Relaxed structures: ZrO

The amount of Pt in ZrO was varied, by putting it in place of one Zr atom (3-fold site) in cells of 36, 18 and 12 atoms. In each cell the atoms and the lattice relaxed.

ZrO (P-62m), relaxed in HSE03+SOC:
{"group": "P-62m", "cell": {"a": 5.265, "c": 3.176}, "sites": [["O", "3f", 0, 0.5943, 0], ["Zr", "1a", 0, 0, 0], ["Zr", "2d", "1/3", "2/3", 0.5]]}

Pt substituting for Zr (3-fold site) in ZrO (P-62m), 5.56% Pt, relaxed in r2SCAN:
{"group": "R3m", "cell": {"a": 9.159, "c": 19.162}, "sites": [["O", "9b", 0.0425, 0.5212, 0.8297], ["O", "9b", 0.059, 0.5295, 0.6635], ["O", "9b", 0.0612, 0.5306, 0.4983], ["O", "9b", 0.0615, 0.5307, 0.1691], ["O", "9b", 0.0634, 0.5317, 0.0003], ["O", "9b", 0.0641, 0.532, 0.3275], ["Pt", "3a", 0, 0, 0.21], ["Zr", "3a", 0, 0, 0.3421], ["Zr", "3a", 0, 0, 0.5008], ["Zr", "3a", 0, 0, 0.6646], ["Zr", "3a", 0, 0, 0.8316], ["Zr", "3a", 0, 0, 0.9959], ["Zr", "18c", 0, 0.3374, 0.9137], ["Zr", "18c", 0.0015, 0.334, 0.7483]]}

Pt substituting for Zr (3-fold site) in ZrO (P-62m), 5.56% Pt, relaxed in PBEsol:
{"group": "R3m", "cell": {"a": 9.108, "c": 18.958}, "sites": [["O", "9b", 0.0396, 0.5198, 0.8297], ["O", "9b", 0.0601, 0.5301, 0.6645], ["O", "9b", 0.0605, 0.5303, 0.1687], ["O", "9b", 0.0616, 0.5308, 0.4982], ["O", "9b", 0.0633, 0.5317, 0.0006], ["O", "9b", 0.0633, 0.5317, 0.3284], ["Pt", "3a", 0, 0, 0.2087], ["Zr", "3a", 0, 0, 0.3417], ["Zr", "3a", 0, 0, 0.5009], ["Zr", "3a", 0, 0, 0.665], ["Zr", "3a", 0, 0, 0.8319], ["Zr", "3a", 0, 0, 0.9957], ["Zr", "18c", 0.0007, 0.3337, 0.7486], ["Zr", "18c", 0.0011, 0.3375, 0.9141]]}

Pt substituting for Zr (3-fold site) in ZrO (P-62m), 5.56% Pt, relaxed in r2SCAN+SOC:
{"group": "R3m", "cell": {"a": 9.157, "c": 19.168}, "sites": [["O", "9b", 0.0433, 0.5216, 0.8299], ["O", "9b", 0.059, 0.5295, 0.6638], ["O", "9b", 0.0613, 0.5307, 0.4985], ["O", "9b", 0.0615, 0.5307, 0.1693], ["O", "9b", 0.0633, 0.5317, 0.0005], ["O", "9b", 0.0641, 0.532, 0.3277], ["Pt", "3a", 0, 0, 0.21], ["Zr", "3a", 0, 0, 0.3423], ["Zr", "3a", 0, 0, 0.501], ["Zr", "3a", 0, 0, 0.6648], ["Zr", "3a", 0, 0, 0.8319], ["Zr", "3a", 0, 0, 0.9961], ["Zr", "18c", 0.0002, 0.3375, 0.914], ["Zr", "18c", 0.0016, 0.334, 0.7485]]}

Pt substituting for Zr (3-fold site) in ZrO (P-62m), 5.56% Pt, relaxed in HSE06:
{"group": "R3m", "cell": {"a": 9.119, "c": 19.072}, "sites": [["O", "9b", 0.0424, 0.5212, 0.83], ["O", "9b", 0.0584, 0.5292, 0.6633], ["O", "9b", 0.061, 0.5305, 0.4984], ["O", "9b", 0.0616, 0.5308, 0.1692], ["O", "9b", 0.0635, 0.5317, 0.0001], ["O", "9b", 0.0641, 0.5321, 0.3275], ["Pt", "3a", 0, 0, 0.2088], ["Zr", "3a", 0, 0, 0.342], ["Zr", "3a", 0, 0, 0.5008], ["Zr", "3a", 0, 0, 0.6646], ["Zr", "3a", 0, 0, 0.8317], ["Zr", "3a", 0, 0, 0.9963], ["Zr", "18c", 0.0016, 0.3341, 0.7483], ["Zr", "18c", 0.0042, 0.3338, 0.2471]]}

Pt substituting for Zr (3-fold site) in ZrO (P-62m), 5.56% Pt, relaxed in HSE03+SOC:
{"group": "R3m", "cell": {"a": 9.125, "c": 19.071}, "sites": [["O", "9b", 0.0423, 0.5212, 0.8302], ["O", "9b", 0.0588, 0.5294, 0.6637], ["O", "9b", 0.0612, 0.5306, 0.4985], ["O", "9b", 0.0616, 0.5308, 0.1694], ["O", "9b", 0.0635, 0.5317, 0.0004], ["O", "9b", 0.0641, 0.532, 0.3278], ["Pt", "3a", 0, 0, 0.2087], ["Zr", "3a", 0, 0, 0.342], ["Zr", "3a", 0, 0, 0.501], ["Zr", "3a", 0, 0, 0.6648], ["Zr", "3a", 0, 0, 0.8319], ["Zr", "3a", 0, 0, 0.9964], ["Zr", "18c", 0.0015, 0.334, 0.7486], ["Zr", "18c", 0.004, 0.3336, 0.2473]]}

Pt substituting for Zr (3-fold site) in ZrO (P-62m), 11.1% Pt, relaxed in r2SCAN:
{"group": "R3m", "cell": {"a": 9.257, "c": 9.445}, "sites": [["O", "9b", 0.1707, 0.3414, 0.3523], ["O", "9b", 0.1958, 0.3915, 0.9933], ["O", "9b", 0.1986, 0.3971, 0.6713], ["Pt", "3a", 0, 0, 0.5986], ["Zr", "3a", 0, 0, 0.3213], ["Zr", "3a", 0, 0, 0.9962], ["Zr", "18c", 0.0017, 0.3422, 0.8389]]}

Pt substituting for Zr (3-fold site) in ZrO (P-62m), 11.1% Pt, relaxed in PBEsol:
{"group": "R3m", "cell": {"a": 9.216, "c": 9.309}, "sites": [["O", "9b", 0.1684, 0.3369, 0.3494], ["O", "9b", 0.1945, 0.3889, 0.9941], ["O", "9b", 0.199, 0.3979, 0.6715], ["Pt", "3a", 0, 0, 0.6062], ["Zr", "3a", 0, 0, 0.3232], ["Zr", "3a", 0, 0, 0.9954], ["Zr", "18c", 0.0001, 0.3411, 0.8384]]}

Pt substituting for Zr (3-fold site) in ZrO (P-62m), 11.1% Pt, relaxed in r2SCAN+SOC:
{"group": "R3m", "cell": {"a": 9.259, "c": 9.436}, "sites": [["O", "9b", 0.1708, 0.3415, 0.3519], ["O", "9b", 0.1957, 0.3914, 0.9933], ["O", "9b", 0.1987, 0.3973, 0.6713], ["Pt", "3a", 0, 0, 0.5999], ["Zr", "3a", 0, 0, 0.3218], ["Zr", "3a", 0, 0, 0.996], ["Zr", "18c", 0.0016, 0.342, 0.8388]]}

Pt substituting for Zr (3-fold site) in ZrO (P-62m), 11.1% Pt, relaxed in HSE06:
{"group": "R3m", "cell": {"a": 9.225, "c": 9.376}, "sites": [["O", "9b", 0.1688, 0.3376, 0.3521], ["O", "9b", 0.1954, 0.3909, 0.9936], ["O", "9b", 0.1987, 0.3973, 0.6706], ["Pt", "3a", 0, 0, 0.6045], ["Zr", "3a", 0, 0, 0.3223], ["Zr", "3a", 0, 0, 0.9948], ["Zr", "18c", 0.0027, 0.3423, 0.8382]]}

Pt substituting for Zr (3-fold site) in ZrO (P-62m), 11.1% Pt, relaxed in HSE03+SOC:
{"group": "R3m", "cell": {"a": 9.237, "c": 9.364}, "sites": [["O", "9b", 0.1684, 0.3368, 0.3517], ["O", "9b", 0.1952, 0.3903, 0.9933], ["O", "9b", 0.1989, 0.3977, 0.6707], ["Pt", "3a", 0, 0, 0.606], ["Zr", "3a", 0, 0, 0.3229], ["Zr", "3a", 0, 0, 0.995], ["Zr", "18c", 0.0021, 0.3422, 0.8382]]}

Pt substituting for Zr (3-fold site) in ZrO (P-62m), 16.7% Pt, relaxed in r2SCAN:
12
Lattice="2.6662 4.6194 0.0003 -5.3328 0.0003 0 0 0.0004 6.3411" pbc="T T T"
O -1.083 1.888 0.138
O -3.749 2.713 0.139
O -0.464 4.61 0.138
Zr -2.654 1.531 1.756
Zr 0.012 3.07 1.756
Pt -2.653 4.611 2.357
O -1.199 2.09 3.204
O -3.865 2.514 3.203
O -0.234 4.611 3.204
Zr -2.654 1.532 4.841
Zr 0.013 3.071 4.841
Zr -2.654 4.611 6.201

Pt substituting for Zr (3-fold site) in ZrO (P-62m), 16.7% Pt, relaxed in r2SCAN+SOC:
12
Lattice="2.6649 4.6163 0.0004 -5.3317 0.0011 0.0002 -0.0002 0.0007 6.3395" pbc="T T T"
O -1.082 1.886 0.135
O -3.748 2.713 0.136
O -0.465 4.607 0.137
Zr -2.654 1.531 1.753
Zr 0.012 3.067 1.753
Pt -2.656 4.608 2.367
O -1.193 2.078 3.204
O -3.857 2.526 3.204
O -0.249 4.608 3.203
Zr -2.653 1.531 4.839
Zr 0.012 3.07 4.839
Zr -2.654 4.609 6.204

Pt substituting for Zr (3-fold site) in ZrO (P-62m), 16.7% Pt, relaxed in HSE06:
12
Lattice="2.6578 4.6024 0.0005 -5.3164 0.0004 0.0001 0 0.0007 6.3057" pbc="T T T"
O -1.081 1.883 0.144
O -3.739 2.7 0.144
O -0.46 4.593 0.145
Zr -2.645 1.526 1.746
Zr 0.011 3.058 1.746
Pt -2.648 4.593 2.367
O -1.202 2.094 3.174
O -3.858 2.495 3.173
O -0.22 4.594 3.173
Zr -2.645 1.526 4.812
Zr 0.013 3.061 4.812
Zr -2.646 4.594 6.169

Pt substituting for Zr (3-fold site) in ZrO (P-62m), 16.7% Pt, relaxed in HSE03+SOC:
12
Lattice="2.6588 4.605 0.0008 -5.32 0.0014 -0.001 0.0012 0.0005 6.3021" pbc="T T T"
O -1.081 1.882 0.138
O -3.741 2.707 0.137
O -0.466 4.597 0.137
Zr -2.65 1.526 1.741
Zr 0.013 3.062 1.742
Pt -2.648 4.596 2.375
O -1.197 2.086 3.174
O -3.856 2.506 3.176
O -0.227 4.597 3.177
Zr -2.646 1.528 4.807
Zr 0.012 3.062 4.807
Zr -2.648 4.598 6.17
